Relaxed structures from a DFT study of the Al vacancy on Al-terminated P21/m AuAl(001)

They can include metastable forms and reference structures, such as a clean host or a free molecule. Learned potentials proposed many of the starting structures, and made any amorphous part.

A slab (Al55Au48), relaxed in r2SCAN with the first 40 atoms held:
103
Lattice="13.6802 0 0 6.8401 12.6613 0 0 0 25" pbc="T T F"
Al 4.275 3.178 6.5
Al 7.695 3.178 6.5
Al 11.115 3.178 6.5
Al 14.535 3.178 6.5
Al 7.695 9.508 6.5
Al 11.115 9.508 6.5
Al 14.535 9.508 6.5
Al 17.955 9.508 6.5
Al 2.565 0.207 7.404
Al 5.985 0.207 7.404
Al 9.405 0.207 7.404
Al 12.825 0.207 7.404
Al 5.985 6.538 7.404
Al 9.405 6.538 7.404
Al 12.825 6.538 7.404
Al 16.245 6.538 7.404
Au 2.565 4.121 8.419
Au 5.985 4.121 8.419
Au 9.405 4.121 8.419
Au 12.825 4.121 8.419
Au 5.985 10.452 8.419
Au 9.405 10.452 8.419
Au 12.825 10.452 8.419
Au 16.245 10.452 8.419
Au 4.275 1.717 8.666
Au 7.695 1.717 8.666
Au 11.115 1.717 8.666
Au 14.535 1.717 8.666
Au 7.695 8.048 8.666
Au 11.115 8.048 8.666
Au 14.535 8.048 8.666
Au 17.955 8.048 8.666
Al 4.275 5.631 9.682
Al 7.695 5.631 9.682
Al 11.115 5.631 9.682
Al 14.535 5.631 9.682
Al 7.695 11.962 9.682
Al 11.115 11.962 9.682
Al 14.535 11.962 9.682
Al 17.955 11.962 9.682
Al 2.603 2.65 10.603
Al 9.378 2.635 10.613
Al 12.813 2.568 10.566
Al 5.971 2.722 10.649
Al 6 8.827 10.607
Al 9.365 8.98 10.566
Al 16.198 8.988 10.582
Al 12.884 8.889 10.661
Au 12.82 4.936 11.581
Au 19.673 11.228 11.571
Au 0.883 1.013 11.65
Au 4.288 1.037 11.726
Au 11.08 1.032 11.677
Au 7.66 1.054 11.71
Au 9.418 4.946 11.714
Au 4.173 7.343 11.663
Au 7.78 7.324 11.745
Au 11.014 7.362 11.656
Au 9.397 11.299 11.703
Au 12.868 11.261 11.738
Au 16.236 4.951 11.758
Au 14.664 7.341 11.85
Au 16.206 11.319 11.758
Au 5.936 5.046 11.968
Al 14.499 3.331 12.823
Al 17.922 9.672 12.795
Al 4.258 3.363 12.95
Al 7.666 3.398 12.896
Al 11.217 3.406 12.938
Al 7.7 9.695 12.877
Al 11.083 9.718 12.864
Al 14.598 9.71 12.999
Al 12.803 0.293 13.534
Al 12.731 6.813 13.466
Al 5.913 7.379 13.67
Al 2.408 0.298 13.758
Al 5.928 0.385 13.778
Al 9.761 0.341 13.852
Al 9.768 6.446 13.935
Al 15.391 6.302 14.292
Au 9.434 4.032 14.744
Au 13.1 4.5 14.743
Au 5.909 10.164 14.7
Au 7.854 1.608 14.846
Au 2.429 3.943 14.817
Au 17.391 7.878 14.836
Au 12.731 10.592 14.848
Au 14.364 1.732 14.948
Au 8.032 8.004 14.918
Au 9.339 10.49 14.868
Au 16.599 10.592 14.927
Au 4.11 1.676 15.001
Au 11.377 1.929 15.047
Au 6.026 3.717 15.012
Au 11.187 8.212 15.022
Al 4.356 5.513 15.275
Au 14.584 8.499 15.296
Al 7.516 5.615 15.441
Al 14.653 11.898 15.688
Al 7.467 11.944 15.774
Al 10.989 12.032 15.905
Al 18.387 12.154 15.94
Al 12.963 6.671 16.111

A slab (Al55Au48), relaxed in r2SCAN with the first 40 atoms held:
103
Lattice="13.6802 0 0 6.8401 12.6613 0 0 0 25" pbc="T T F"
Al 4.275 3.178 6.5
Al 7.695 3.178 6.5
Al 11.115 3.178 6.5
Al 14.535 3.178 6.5
Al 7.695 9.508 6.5
Al 11.115 9.508 6.5
Al 14.535 9.508 6.5
Al 17.955 9.508 6.5
Al 2.565 0.207 7.404
Al 5.985 0.207 7.404
Al 9.405 0.207 7.404
Al 12.825 0.207 7.404
Al 5.985 6.538 7.404
Al 9.405 6.538 7.404
Al 12.825 6.538 7.404
Al 16.245 6.538 7.404
Au 2.565 4.121 8.419
Au 5.985 4.121 8.419
Au 9.405 4.121 8.419
Au 12.825 4.121 8.419
Au 5.985 10.452 8.419
Au 9.405 10.452 8.419
Au 12.825 10.452 8.419
Au 16.245 10.452 8.419
Au 4.275 1.717 8.666
Au 7.695 1.717 8.666
Au 11.115 1.717 8.666
Au 14.535 1.717 8.666
Au 7.695 8.048 8.666
Au 11.115 8.048 8.666
Au 14.535 8.048 8.666
Au 17.955 8.048 8.666
Al 4.275 5.631 9.682
Al 7.695 5.631 9.682
Al 11.115 5.631 9.682
Al 14.535 5.631 9.682
Al 7.695 11.962 9.682
Al 11.115 11.962 9.682
Al 14.535 11.962 9.682
Al 17.955 11.962 9.682
Al 12.891 2.547 10.594
Al 2.516 2.576 10.619
Al 5.969 2.593 10.596
Al 9.427 2.597 10.59
Al 6.046 8.812 10.616
Al 9.431 8.878 10.605
Al 12.827 8.886 10.597
Al 16.227 8.921 10.576
Au 19.71 11.19 11.571
Au 4.258 1.016 11.688
Au 7.707 1.011 11.697
Au 11.154 0.979 11.686
Au 12.782 4.92 11.691
Au 16.173 4.929 11.707
Au 5.985 4.957 11.69
Au 9.435 4.954 11.723
Au 4.235 7.31 11.689
Au 14.559 7.337 11.697
Au 9.356 11.268 11.675
Au 12.847 11.3 11.654
Au 16.245 11.277 11.682
Au 7.787 7.329 11.819
Au 0.907 0.991 11.92
Au 11.209 7.315 11.884
Al 11.087 9.753 12.706
Al 11.119 3.329 12.817
Al 4.256 3.399 12.847
Al 7.686 3.356 12.808
Al 14.535 9.727 12.84
Al 17.957 9.662 12.769
Al 14.369 3.384 12.892
Al 7.746 9.748 12.999
Al 12.869 0 13.666
Al 5.905 0.307 13.708
Al 9.483 0.305 13.704
Al 5.886 6.695 13.686
Al 15.769 6.417 13.885
Al 9.612 6.637 13.935
Al 1.734 1.281 14.494
Al 12.084 7.754 14.499
Au 2.409 4.008 14.74
Au 12.606 10.507 14.735
Au 4.193 1.739 14.83
Au 6.044 3.999 14.806
Au 9.343 4.109 14.755
Au 17.606 7.881 14.789
Au 5.727 10.131 14.84
Au 16.396 10.48 14.803
Au 7.689 1.658 14.862
Au 11.225 1.713 14.864
Au 7.642 7.981 14.917
Au 14.559 8.367 14.925
Au 10.004 9.339 15.001
Au 8.07 11.541 15.202
Au 13.543 5.789 15.259
Al 10.564 11.928 15.296
Au 13.709 2.955 15.554
Al 11.591 4.337 15.64
Al 4.207 5.491 15.582
Al 14.508 11.883 15.629
Al 7.631 5.648 15.779
Al 17.951 11.997 15.979
Al 13.319 0.609 16.391

A slab (Al55Au48), relaxed in r2SCAN with the first 40 atoms held:
103
Lattice="13.6802 0 0 6.8401 12.6613 0 0 0 25" pbc="T T F"
Al 4.275 3.178 6.5
Al 7.695 3.178 6.5
Al 11.115 3.178 6.5
Al 14.535 3.178 6.5
Al 7.695 9.508 6.5
Al 11.115 9.508 6.5
Al 14.535 9.508 6.5
Al 17.955 9.508 6.5
Al 2.565 0.207 7.404
Al 5.985 0.207 7.404
Al 9.405 0.207 7.404
Al 12.825 0.207 7.404
Al 5.985 6.538 7.404
Al 9.405 6.538 7.404
Al 12.825 6.538 7.404
Al 16.245 6.538 7.404
Au 2.565 4.121 8.419
Au 5.985 4.121 8.419
Au 9.405 4.121 8.419
Au 12.825 4.121 8.419
Au 5.985 10.452 8.419
Au 9.405 10.452 8.419
Au 12.825 10.452 8.419
Au 16.245 10.452 8.419
Au 4.275 1.717 8.666
Au 7.695 1.717 8.666
Au 11.115 1.717 8.666
Au 14.535 1.717 8.666
Au 7.695 8.048 8.666
Au 11.115 8.048 8.666
Au 14.535 8.048 8.666
Au 17.955 8.048 8.666
Al 4.275 5.631 9.682
Al 7.695 5.631 9.682
Al 11.115 5.631 9.682
Al 14.535 5.631 9.682
Al 7.695 11.962 9.682
Al 11.115 11.962 9.682
Al 14.535 11.962 9.682
Al 17.955 11.962 9.682
Al 9.401 2.523 10.581
Al 2.594 2.557 10.6
Al 5.951 2.565 10.613
Al 12.874 2.601 10.623
Al 9.474 8.821 10.629
Al 5.973 8.894 10.579
Al 12.817 8.887 10.58
Al 16.258 8.898 10.611
Au 9.412 4.893 11.595
Au 9.478 11.194 11.602
Au 19.684 11.24 11.648
Au 12.739 11.268 11.648
Au 0.897 0.993 11.715
Au 7.678 0.991 11.698
Au 11.148 0.985 11.71
Au 5.958 4.938 11.708
Au 12.892 4.935 11.734
Au 16.175 4.949 11.668
Au 4.29 7.333 11.717
Au 7.672 7.295 11.709
Au 16.273 11.29 11.7
Au 11.208 7.304 11.805
Au 14.575 7.345 11.823
Au 4.327 1.003 11.924
Al 14.458 9.758 12.686
Al 11.129 3.341 12.804
Al 4.152 3.421 12.779
Al 7.683 3.384 12.843
Al 7.72 9.645 12.79
Al 17.968 9.721 12.886
Al 14.604 3.389 13.004
Al 11.193 9.704 13.032
Al 9.393 6.465 13.628
Al 2.602 0.056 13.685
Al 12.896 0.161 13.69
Al 9.236 0.302 13.77
Al 5.846 6.671 13.79
Al 12.947 6.613 13.928
Al 15.311 7.848 14.543
Al 5.007 1.484 14.583
Au 11.128 1.53 14.834
Au 7.493 1.8 14.829
Au 9.475 3.912 14.819
Au 12.68 3.899 14.823
Au 5.735 4.168 14.752
Au 9.241 10.2 14.806
Au 6.14 10.32 14.849
Au 15.925 10.471 14.767
Au 14.502 1.632 14.901
Au 7.726 7.864 14.899
Au 10.979 7.898 14.945
Au 17.802 8.191 14.902
Au 13.19 9.531 14.91
Au 14.989 5.379 14.998
Au 3.092 3.201 15.238
Al 13.915 12.005 15.341
Al 3.756 5.731 15.389
Au 11.406 11.78 15.389
Al 17.911 11.738 15.598
Al 7.678 5.443 15.662
Al 11.05 5.566 15.838
Al 7.709 11.912 15.981
Al 2.902 0.87 16.391

A slab (Al84Au72), relaxed in r2SCAN with the first 60 atoms held:
156
Lattice="10.2602 -12.6613 0 10.2602 12.6613 0 0 0 25" pbc="T T F"
Al 7.695 -9.483 6.5
Al 11.115 -9.483 6.5
Al 4.275 -3.153 6.5
Al 7.695 -3.153 6.5
Al 11.115 -3.153 6.5
Al 14.535 -3.153 6.5
Al 17.955 -3.153 6.5
Al 4.275 3.178 6.5
Al 7.695 3.178 6.5
Al 11.115 3.178 6.5
Al 14.535 3.178 6.5
Al 11.115 9.508 6.5
Al 5.985 -6.123 7.404
Al 9.405 -6.123 7.404
Al 12.825 -6.123 7.404
Al 2.565 0.207 7.404
Al 5.985 0.207 7.404
Al 9.405 0.207 7.404
Al 12.825 0.207 7.404
Al 16.245 0.207 7.404
Al 19.665 0.207 7.404
Al 5.985 6.538 7.404
Al 9.405 6.538 7.404
Al 12.825 6.538 7.404
Au 9.405 -8.54 8.419
Au 12.825 -8.54 8.419
Au 2.565 -2.21 8.419
Au 5.985 -2.21 8.419
Au 9.405 -2.21 8.419
Au 12.825 -2.21 8.419
Au 16.245 -2.21 8.419
Au 5.985 4.121 8.419
Au 9.405 4.121 8.419
Au 12.825 4.121 8.419
Au 16.245 4.121 8.419
Au 9.405 10.452 8.419
Au 11.115 -10.944 8.666
Au 4.275 -4.614 8.666
Au 7.695 -4.614 8.666
Au 11.115 -4.614 8.666
Au 14.535 -4.614 8.666
Au 4.275 1.717 8.666
Au 7.695 1.717 8.666
Au 11.115 1.717 8.666
Au 14.535 1.717 8.666
Au 17.955 1.717 8.666
Au 7.695 8.048 8.666
Au 11.115 8.048 8.666
Al 7.695 -7.03 9.682
Al 11.115 -7.03 9.682
Al 14.535 -7.03 9.682
Al 0.855 -0.7 9.682
Al 4.275 -0.7 9.682
Al 7.695 -0.7 9.682
Al 11.115 -0.7 9.682
Al 14.535 -0.7 9.682
Al 17.955 -0.7 9.682
Al 7.695 5.631 9.682
Al 11.115 5.631 9.682
Al 14.535 5.631 9.682
Al 9.405 -10.053 10.591
Al 5.985 -3.723 10.591
Al 9.405 -3.723 10.591
Al 12.825 -3.723 10.591
Al 16.245 -3.723 10.591
Al 2.565 2.608 10.591
Al 5.985 2.608 10.591
Al 9.405 2.608 10.591
Al 12.825 2.608 10.591
Al 16.245 2.608 10.591
Al 9.405 8.938 10.591
Al 12.825 8.938 10.591
Au 9.405 -7.715 11.704
Au 12.825 -7.715 11.704
Au 7.695 -5.314 11.703
Au 11.115 -5.314 11.703
Au 14.535 -5.314 11.703
Au 2.565 -1.384 11.704
Au 5.985 -1.384 11.704
Au 9.405 -1.384 11.704
Au 12.825 -1.384 11.704
Au 16.245 -1.384 11.704
Au 0.855 1.017 11.703
Au 4.275 1.017 11.703
Au 7.695 1.017 11.703
Au 11.115 1.017 11.703
Au 14.535 1.017 11.703
Au 17.955 1.017 11.703
Au 5.985 4.946 11.704
Au 9.405 4.946 11.704
Au 12.825 4.946 11.704
Au 16.245 4.946 11.704
Au 7.695 7.347 11.703
Au 11.115 7.347 11.703
Au 14.535 7.347 11.703
Au 9.405 11.277 11.704
Al 7.695 -9.29 12.89
Al 11.115 -9.29 12.89
Al 4.275 -2.96 12.89
Al 7.695 -2.96 12.89
Al 11.115 -2.96 12.89
Al 14.535 -2.96 12.89
Al 17.955 -2.96 12.89
Al 4.275 3.371 12.89
Al 7.695 3.371 12.89
Al 11.115 3.371 12.89
Al 14.535 3.371 12.89
Al 11.115 9.702 12.89
Al 5.985 -5.971 13.718
Al 9.405 -5.971 13.718
Al 12.825 -5.971 13.718
Al 2.565 0.36 13.718
Al 5.985 0.36 13.718
Al 9.405 0.36 13.718
Al 12.825 0.36 13.718
Al 16.245 0.36 13.718
Al 19.665 0.36 13.718
Al 5.985 6.69 13.718
Al 9.405 6.69 13.718
Al 12.825 6.69 13.718
Au 9.405 -8.506 14.852
Au 12.825 -8.506 14.852
Au 2.565 -2.175 14.852
Au 5.985 -2.175 14.852
Au 9.405 -2.175 14.852
Au 12.825 -2.175 14.852
Au 16.245 -2.175 14.852
Au 5.985 4.155 14.852
Au 9.405 4.155 14.852
Au 12.825 4.155 14.852
Au 16.245 4.155 14.852
Au 9.405 10.486 14.852
Au 11.115 -10.881 14.96
Au 4.275 -4.55 14.96
Au 7.695 -4.55 14.96
Au 11.115 -4.55 14.96
Au 14.535 -4.55 14.96
Au 4.275 1.78 14.96
Au 7.695 1.78 14.96
Au 11.115 1.78 14.96
Au 14.535 1.78 14.96
Au 17.955 1.78 14.96
Au 7.695 8.111 14.96
Au 11.115 8.111 14.96
Al 7.695 -6.936 15.817
Al 11.115 -6.936 15.817
Al 14.535 -6.936 15.817
Al 0.855 -0.606 15.817
Al 4.275 -0.606 15.817
Al 7.695 -0.606 15.817
Al 11.115 -0.606 15.817
Al 14.535 -0.606 15.817
Al 17.955 -0.606 15.817
Al 7.695 5.725 15.817
Al 11.115 5.725 15.817
Al 14.535 5.725 15.817

A slab (Al83Au72), relaxed in r2SCAN with the first 60 atoms held:
155
Lattice="10.2602 -12.6613 0 10.2602 12.6613 0 0 0 25" pbc="T T F"
Al 7.695 -9.483 6.5
Al 11.115 -9.483 6.5
Al 4.275 -3.153 6.5
Al 7.695 -3.153 6.5
Al 11.115 -3.153 6.5
Al 14.535 -3.153 6.5
Al 17.955 -3.153 6.5
Al 4.275 3.178 6.5
Al 7.695 3.178 6.5
Al 11.115 3.178 6.5
Al 14.535 3.178 6.5
Al 11.115 9.508 6.5
Al 5.985 -6.123 7.404
Al 9.405 -6.123 7.404
Al 12.825 -6.123 7.404
Al 2.565 0.207 7.404
Al 5.985 0.207 7.404
Al 9.405 0.207 7.404
Al 12.825 0.207 7.404
Al 16.245 0.207 7.404
Al 19.665 0.207 7.404
Al 5.985 6.538 7.404
Al 9.405 6.538 7.404
Al 12.825 6.538 7.404
Au 9.405 -8.54 8.419
Au 12.825 -8.54 8.419
Au 2.565 -2.21 8.419
Au 5.985 -2.21 8.419
Au 9.405 -2.21 8.419
Au 12.825 -2.21 8.419
Au 16.245 -2.21 8.419
Au 5.985 4.121 8.419
Au 9.405 4.121 8.419
Au 12.825 4.121 8.419
Au 16.245 4.121 8.419
Au 9.405 10.452 8.419
Au 11.115 -10.944 8.666
Au 4.275 -4.614 8.666
Au 7.695 -4.614 8.666
Au 11.115 -4.614 8.666
Au 14.535 -4.614 8.666
Au 4.275 1.717 8.666
Au 7.695 1.717 8.666
Au 11.115 1.717 8.666
Au 14.535 1.717 8.666
Au 17.955 1.717 8.666
Au 7.695 8.048 8.666
Au 11.115 8.048 8.666
Al 7.695 -7.03 9.682
Al 11.115 -7.03 9.682
Al 14.535 -7.03 9.682
Al 0.855 -0.7 9.682
Al 4.275 -0.7 9.682
Al 7.695 -0.7 9.682
Al 11.115 -0.7 9.682
Al 14.535 -0.7 9.682
Al 17.955 -0.7 9.682
Al 7.695 5.631 9.682
Al 11.115 5.631 9.682
Al 14.535 5.631 9.682
Al 9.41 -10.061 10.589
Al 6.007 -3.795 10.587
Al 16.224 -3.795 10.587
Al 9.392 -3.736 10.6
Al 12.839 -3.737 10.6
Al 2.56 2.6 10.589
Al 5.983 2.646 10.604
Al 9.435 2.581 10.584
Al 12.795 2.58 10.584
Al 16.247 2.646 10.604
Al 9.39 8.97 10.603
Al 12.84 8.97 10.603
Au 5.977 -1.409 11.612
Au 16.253 -1.408 11.613
Au 9.372 -7.71 11.69
Au 12.858 -7.71 11.691
Au 11.115 -5.32 11.698
Au 9.381 -1.382 11.716
Au 12.849 -1.382 11.715
Au 0.855 0.992 11.723
Au 4.279 1.033 11.696
Au 7.694 1.022 11.684
Au 11.115 0.982 11.747
Au 14.537 1.022 11.684
Au 17.951 1.033 11.696
Au 9.424 4.937 11.667
Au 12.806 4.937 11.666
Au 7.708 7.332 11.719
Au 14.522 7.332 11.719
Au 11.115 7.381 11.675
Au 7.723 -5.339 11.765
Au 14.508 -5.339 11.765
Au 2.568 -1.37 11.757
Au 5.983 4.955 11.772
Au 16.248 4.956 11.772
Au 9.403 11.291 11.757
Al 11.115 -9.303 12.774
Al 11.115 -2.897 12.847
Al 4.296 -2.975 12.869
Al 7.66 -2.97 12.852
Al 14.57 -2.969 12.852
Al 17.935 -2.974 12.87
Al 11.115 3.349 12.872
Al 7.74 3.365 12.881
Al 14.49 3.365 12.881
Al 11.116 9.734 12.948
Al 7.691 -9.279 12.952
Al 4.279 3.382 12.953
Al 5.993 0.313 13.635
Al 16.236 0.313 13.636
Al 9.498 6.674 13.687
Al 12.733 6.673 13.687
Al 5.925 -5.932 13.797
Al 9.295 0.337 13.768
Al 12.934 0.336 13.766
Al 2.711 0.388 13.789
Al 19.524 0.389 13.788
Al 6.046 6.73 13.797
Al 9.662 -6.128 13.857
Al 12.571 -6.124 13.856
Au 9.553 -8.571 14.755
Au 12.677 -8.568 14.753
Au 7.855 -4.652 14.846
Au 14.378 -4.65 14.847
Au 6 -2.277 14.808
Au 16.231 -2.275 14.809
Au 9.468 4.122 14.844
Au 12.762 4.122 14.844
Au 11.117 -10.934 14.857
Au 11.113 -4.298 14.891
Au 2.681 -2.116 14.884
Au 9.228 -2.125 14.882
Au 13 -2.126 14.881
Au 11.115 1.695 14.892
Au 6.112 4.202 14.868
Au 16.119 4.2 14.868
Au 9.294 10.545 14.883
Au 4.147 -4.557 14.965
Au 4.437 1.811 15.028
Au 7.622 1.793 14.983
Au 14.607 1.792 14.982
Au 17.795 1.809 15.027
Au 7.823 8.105 14.966
Au 11.116 8.178 15.011
Al 7.754 -7.076 15.647
Al 14.477 -7.074 15.646
Al 11.115 -0.724 15.704
Al 0.857 -0.646 15.706
Al 4.449 -0.587 15.892
Al 7.509 -0.558 15.907
Al 14.717 -0.559 15.906
Al 17.785 -0.588 15.89
Al 7.849 5.749 15.851
Al 14.383 5.748 15.851
Al 11.115 5.765 15.877

A slab (Al83Au72), relaxed in r2SCAN with the first 60 atoms held:
155
Lattice="10.2602 -12.6613 0 10.2602 12.6613 0 0 0 25" pbc="T T F"
Al 7.695 -9.483 6.5
Al 11.115 -9.483 6.5
Al 4.275 -3.153 6.5
Al 7.695 -3.153 6.5
Al 11.115 -3.153 6.5
Al 14.535 -3.153 6.5
Al 17.955 -3.153 6.5
Al 4.275 3.178 6.5
Al 7.695 3.178 6.5
Al 11.115 3.178 6.5
Al 14.535 3.178 6.5
Al 11.115 9.508 6.5
Al 5.985 -6.123 7.404
Al 9.405 -6.123 7.404
Al 12.825 -6.123 7.404
Al 2.565 0.207 7.404
Al 5.985 0.207 7.404
Al 9.405 0.207 7.404
Al 12.825 0.207 7.404
Al 16.245 0.207 7.404
Al 19.665 0.207 7.404
Al 5.985 6.538 7.404
Al 9.405 6.538 7.404
Al 12.825 6.538 7.404
Au 9.405 -8.54 8.419
Au 12.825 -8.54 8.419
Au 2.565 -2.21 8.419
Au 5.985 -2.21 8.419
Au 9.405 -2.21 8.419
Au 12.825 -2.21 8.419
Au 16.245 -2.21 8.419
Au 5.985 4.121 8.419
Au 9.405 4.121 8.419
Au 12.825 4.121 8.419
Au 16.245 4.121 8.419
Au 9.405 10.452 8.419
Au 11.115 -10.944 8.666
Au 4.275 -4.614 8.666
Au 7.695 -4.614 8.666
Au 11.115 -4.614 8.666
Au 14.535 -4.614 8.666
Au 4.275 1.717 8.666
Au 7.695 1.717 8.666
Au 11.115 1.717 8.666
Au 14.535 1.717 8.666
Au 17.955 1.717 8.666
Au 7.695 8.048 8.666
Au 11.115 8.048 8.666
Al 7.695 -7.03 9.682
Al 11.115 -7.03 9.682
Al 14.535 -7.03 9.682
Al 0.855 -0.7 9.682
Al 4.275 -0.7 9.682
Al 7.695 -0.7 9.682
Al 11.115 -0.7 9.682
Al 14.535 -0.7 9.682
Al 17.955 -0.7 9.682
Al 7.695 5.631 9.682
Al 11.115 5.631 9.682
Al 14.535 5.631 9.682
Al 9.403 -10.016 10.578
Al 9.402 -3.811 10.585
Al 16.206 -3.83 10.594
Al 6.032 -3.708 10.588
Al 12.794 -3.678 10.592
Al 2.592 2.535 10.608
Al 9.417 2.542 10.614
Al 16.235 2.57 10.613
Al 5.973 2.749 10.62
Al 12.812 2.72 10.606
Al 12.834 8.886 10.597
Al 9.389 8.998 10.572
Au 12.861 -7.755 11.646
Au 2.591 -1.411 11.63
Au 9.393 -1.403 11.563
Au 16.238 -1.431 11.572
Au 9.386 -7.698 11.729
Au 4.35 -5.316 11.689
Au 11.144 -5.337 11.72
Au 14.405 -5.331 11.733
Au 0.799 0.987 11.699
Au 4.373 1.027 11.732
Au 7.608 1.038 11.695
Au 11.199 1.022 11.725
Au 14.453 1.026 11.704
Au 18.01 1.028 11.703
Au 9.412 4.901 11.651
Au 16.247 4.912 11.693
Au 7.759 7.33 11.684
Au 11.035 7.36 11.679
Au 7.683 -5.343 11.754
Au 5.988 -1.383 11.752
Au 12.827 -1.371 11.792
Au 9.374 11.29 11.777
Au 12.805 5.021 11.901
Au 5.962 5.015 11.966
Al 11.14 -9.322 12.797
Al 7.715 -2.977 12.846
Al 4.312 -2.959 12.908
Al 14.533 -2.965 12.871
Al 17.939 -2.99 12.87
Al 11.07 -2.913 12.851
Al 7.705 3.359 12.927
Al 11.12 3.36 12.928
Al 14.508 3.355 12.895
Al 11.091 9.721 12.88
Al 7.694 -9.278 12.956
Al 4.288 3.348 12.969
Al 16.264 0.253 13.548
Al 2.56 0.24 13.609
Al 9.384 0.222 13.566
Al 5.987 7.242 13.644
Al 12.831 7.266 13.629
Al 5.97 -6.06 13.749
Al 9.412 6.567 13.708
Al 12.583 -6.232 13.842
Al 9.669 -6.123 13.902
Al 6.097 0.395 13.867
Al 12.863 0.407 13.899
Al 19.554 0.385 13.857
Au 9.586 -8.602 14.769
Au 12.769 -8.604 14.761
Au 7.795 -4.694 14.841
Au 16.241 -2.389 14.769
Au 2.531 -2.321 14.811
Au 9.326 -2.273 14.813
Au 9.429 4.202 14.842
Au 11.191 -10.961 14.888
Au 14.218 -4.62 14.93
Au 11.246 -4.363 14.887
Au 6.157 -2.15 14.899
Au 12.925 -2.052 14.928
Au 16.12 4.188 14.854
Au 9.295 10.564 14.91
Au 4.163 1.617 14.976
Au 7.952 1.741 15.02
Au 10.94 1.701 14.952
Au 14.743 1.709 14.978
Au 17.762 1.784 15.006
Au 6.026 3.772 15.021
Au 12.851 3.839 14.961
Au 10.905 8.152 15.025
Au 4.493 -4.488 15.06
Au 7.901 8.089 15.057
Al 14.687 -7.069 15.472
Al 11.332 5.71 15.621
Al 7.777 -7.119 15.668
Al 7.501 5.666 15.653
Al 14.289 5.756 15.679
Al 4.257 -0.779 15.764
Al 0.895 -0.665 15.768
Al 11 -0.689 15.797
Al 14.783 -0.635 15.878
Al 17.73 -0.619 15.873
Al 7.864 -0.581 15.951

A slab (Al83Au72), relaxed in r2SCAN with the first 60 atoms held:
155
Lattice="10.2602 -12.6613 0 10.2602 12.6613 0 0 0 25" pbc="T T F"
Al 7.695 -9.483 6.5
Al 11.115 -9.483 6.5
Al 4.275 -3.153 6.5
Al 7.695 -3.153 6.5
Al 11.115 -3.153 6.5
Al 14.535 -3.153 6.5
Al 17.955 -3.153 6.5
Al 4.275 3.178 6.5
Al 7.695 3.178 6.5
Al 11.115 3.178 6.5
Al 14.535 3.178 6.5
Al 11.115 9.508 6.5
Al 5.985 -6.123 7.404
Al 9.405 -6.123 7.404
Al 12.825 -6.123 7.404
Al 2.565 0.207 7.404
Al 5.985 0.207 7.404
Al 9.405 0.207 7.404
Al 12.825 0.207 7.404
Al 16.245 0.207 7.404
Al 19.665 0.207 7.404
Al 5.985 6.538 7.404
Al 9.405 6.538 7.404
Al 12.825 6.538 7.404
Au 9.405 -8.54 8.419
Au 12.825 -8.54 8.419
Au 2.565 -2.21 8.419
Au 5.985 -2.21 8.419
Au 9.405 -2.21 8.419
Au 12.825 -2.21 8.419
Au 16.245 -2.21 8.419
Au 5.985 4.121 8.419
Au 9.405 4.121 8.419
Au 12.825 4.121 8.419
Au 16.245 4.121 8.419
Au 9.405 10.452 8.419
Au 11.115 -10.944 8.666
Au 4.275 -4.614 8.666
Au 7.695 -4.614 8.666
Au 11.115 -4.614 8.666
Au 14.535 -4.614 8.666
Au 4.275 1.717 8.666
Au 7.695 1.717 8.666
Au 11.115 1.717 8.666
Au 14.535 1.717 8.666
Au 17.955 1.717 8.666
Au 7.695 8.048 8.666
Au 11.115 8.048 8.666
Al 7.695 -7.03 9.682
Al 11.115 -7.03 9.682
Al 14.535 -7.03 9.682
Al 0.855 -0.7 9.682
Al 4.275 -0.7 9.682
Al 7.695 -0.7 9.682
Al 11.115 -0.7 9.682
Al 14.535 -0.7 9.682
Al 17.955 -0.7 9.682
Al 7.695 5.631 9.682
Al 11.115 5.631 9.682
Al 14.535 5.631 9.682
Al 9.411 -10.009 10.612
Al 6.005 -3.752 10.61
Al 12.794 -3.781 10.605
Al 9.424 -3.665 10.605
Al 16.245 -3.718 10.589
Al 2.544 2.614 10.585
Al 5.967 2.592 10.583
Al 9.411 2.632 10.593
Al 12.861 2.597 10.591
Al 16.241 2.551 10.568
Al 9.402 8.832 10.597
Al 12.81 8.996 10.593
Au 16.25 4.928 11.596
Au 9.419 11.229 11.595
Au 12.768 -7.691 11.696
Au 7.754 -5.309 11.717
Au 14.549 -5.324 11.7
Au 6.006 -1.403 11.667
Au 12.788 -1.405 11.656
Au 16.286 -1.388 11.734
Au 0.849 1.036 11.715
Au 4.247 0.99 11.709
Au 7.695 1.036 11.699
Au 11.126 1.031 11.695
Au 14.552 0.974 11.73
Au 17.974 1.006 11.7
Au 5.986 4.944 11.685
Au 9.416 4.95 11.73
Au 12.872 4.936 11.73
Au 7.624 7.317 11.743
Au 11.188 7.322 11.721
Au 14.489 7.373 11.683
Au 9.408 -7.707 11.806
Au 11.061 -5.316 11.751
Au 2.542 -1.365 11.787
Au 9.392 -1.331 11.832
Al 14.526 -2.899 12.834
Al 4.234 3.35 12.776
Al 7.655 -9.311 12.867
Al 7.73 -2.975 12.915
Al 11.073 -2.972 12.876
Al 18.002 -2.988 12.862
Al 4.276 -2.927 12.923
Al 14.584 3.33 12.859
Al 7.654 3.39 12.914
Al 11.199 3.381 12.9
Al 11.094 9.668 12.877
Al 11.098 -9.275 12.977
Al 5.933 -6.03 13.59
Al 19.672 0.254 13.641
Al 6.028 0.272 13.679
Al 12.785 0.263 13.689
Al 9.408 1.12 13.737
Al 9.437 6.722 13.675
Al 16.346 0.324 13.784
Al 2.428 0.424 13.82
Al 5.791 6.637 13.844
Al 12.998 6.673 13.807
Al 13.189 -6.263 13.891
Al 9.316 -5.902 13.889
Au 5.774 4.2 14.731
Au 12.972 -8.67 14.813
Au 11.396 -4.743 14.81
Au 6.077 -2.11 14.835
Au 9.451 3.978 14.8
Au 16.217 4.046 14.8
Au 9.415 10.383 14.818
Au 9.209 -8.441 14.9
Au 14.473 -4.294 14.888
Au 2.43 -2.161 14.898
Au 16.425 -2.172 14.891
Au 12.641 -2.119 14.85
Au 4.335 1.704 14.883
Au 14.51 1.669 14.903
Au 13.049 4.222 14.912
Au 7.631 8.01 14.89
Au 11.187 8.028 14.938
Au 7.467 -4.574 15.013
Au 4.39 -4.457 15.011
Au 9.477 -2.549 14.951
Au 18.055 1.752 14.977
Au 10.912 -10.857 15.051
Au 7.392 1.852 15.122
Au 11.443 1.872 15.101
Al 11.176 -7.148 15.628
Al 7.978 -0.607 15.585
Al 7.694 5.558 15.612
Al 14.549 -0.753 15.715
Al 4.241 -0.674 15.728
Al 10.83 -0.534 15.651
Al 11.138 5.609 15.723
Al 7.446 -6.912 15.912
Al 0.701 -0.593 15.917
Al 18.135 -0.591 15.912
Al 14.763 5.824 15.932
